Relaxed structures: Fd-3m LaNi2(110) on F-43m ZnS(110)

1 cell of LaNi2(110) on 2 of ZnS(110), with [1-10] along [001]; the film is strained by +4.4% and +4.4% in the plane and −4.3% along its normal. The learned potential PET-MAD placed the film on the substrate, for up to three pairs of terminations. DFT then relaxed up to 6 Å on each side of the interface, with the rest of the substrate held and the rest of the film rigid, and the same atoms of each slab alone.

The interface (10 La, 20 Ni, 20 S and 20 Zn atoms), relaxed in r2SCAN+rVV10:
70
Lattice="0 5.3705 0 -7.595 0 0 0 0 43.2" pbc="T T F"
S -3.799 4.121 6.681
S -0.002 4.121 6.681
Zn -5.699 3.067 7.246
Zn -1.902 3.067 7.246
Zn -7.593 5.366 8.621
Zn -3.796 5.366 8.621
S -5.695 1.343 8.722
S -1.898 1.343 8.722
Zn -5.695 2.696 10.629
Zn -1.898 2.696 10.629
S -7.594 4.047 10.579
S -3.796 4.047 10.579
Zn -3.798 0 12.499
Zn 0 0 12.499
S -5.696 1.343 12.499
S -1.899 1.343 12.499
Zn -5.696 2.685 14.398
Zn -1.899 2.685 14.398
S -3.798 4.028 14.398
S 0 4.028 14.398
Zn -3.798 0 16.297
Zn 0 0 16.297
S -5.696 1.343 16.297
S -1.899 1.343 16.297
Zn -5.696 2.685 18.196
Zn -1.899 2.685 18.196
S -3.798 4.028 18.196
S 0 4.028 18.196
Zn -0.012 0.006 20.08
S -5.703 1.325 20.058
S -1.9 1.347 20.108
Zn -3.793 5.37 20.114
Zn -5.666 2.71 21.898
Zn -1.937 2.68 22.009
S -3.788 4.046 22.016
S -0.011 4.024 21.982
Zn -7.522 0.08 23.784
S -5.464 1.315 23.76
S -1.816 1.548 24.042
Zn -4.009 4.576 24.336
Ni -5.989 0.032 25.612
La -6.979 2.747 25.625
Ni -2.782 2.764 25.58
La -1.655 5.347 26.534
Ni -4.386 4.016 26.747
Ni -4.412 1.385 26.877
Ni -6.523 5.285 27.9
Ni -2.538 2.635 27.963
La -5.675 2.635 28.937
Ni -0.782 1.274 29.082
Ni -0.767 3.954 29.089
La -3.711 5.314 29.133
Ni -2.682 2.613 30.341
Ni -6.479 5.322 30.337
Ni -4.573 1.274 31.534
La -7.465 2.615 31.534
Ni -4.569 3.959 31.534
La -1.681 5.3 31.535
Ni -2.604 2.613 32.78
Ni -6.54 5.3 32.782
La -5.492 2.614 33.848
La -3.652 5.297 33.851
Ni -0.776 1.274 34.147
Ni -0.778 3.957 34.146
Ni -2.578 2.613 35.273
Ni -6.571 5.296 35.272
Ni -4.575 1.268 36.063
Ni -4.574 3.953 36.065
La -7.155 2.625 36.537
La -2.013 5.307 36.552

The strained slab of Fd-3m LaNi2(110) alone (10 La and 20 Ni atoms), relaxed in r2SCAN+rVV10:
30
Lattice="0 5.3705 0 -7.595 0 0 0 0 25.6" pbc="T T F"
La -5.456 3.647 7.092
La -0.964 1.045 8.06
Ni -3.629 1.912 8.187
Ni -3.109 4.342 8.242
Ni -5.307 0.409 8.283
Ni -0.694 3.724 8.723
Ni -6.78 5.136 9.915
Ni -2.432 2.707 9.959
La -5.696 2.534 10.554
La -3.528 5.282 10.691
Ni -0.791 1.259 11.111
Ni -0.775 3.922 11.155
Ni -6.407 5.328 12.246
Ni -2.79 2.57 12.264
Ni -4.593 1.266 13.416
La -7.486 2.608 13.416
Ni -4.59 3.951 13.416
La -1.701 5.293 13.417
Ni -2.625 2.606 14.663
Ni -6.56 5.293 14.664
La -5.513 2.606 15.73
La -3.673 5.29 15.733
Ni -0.796 1.266 16.029
Ni -0.799 3.95 16.028
Ni -2.599 2.606 17.155
Ni -6.592 5.289 17.154
Ni -4.595 1.261 17.945
Ni -4.594 3.946 17.948
La -7.176 2.618 18.419
La -2.034 5.3 18.434
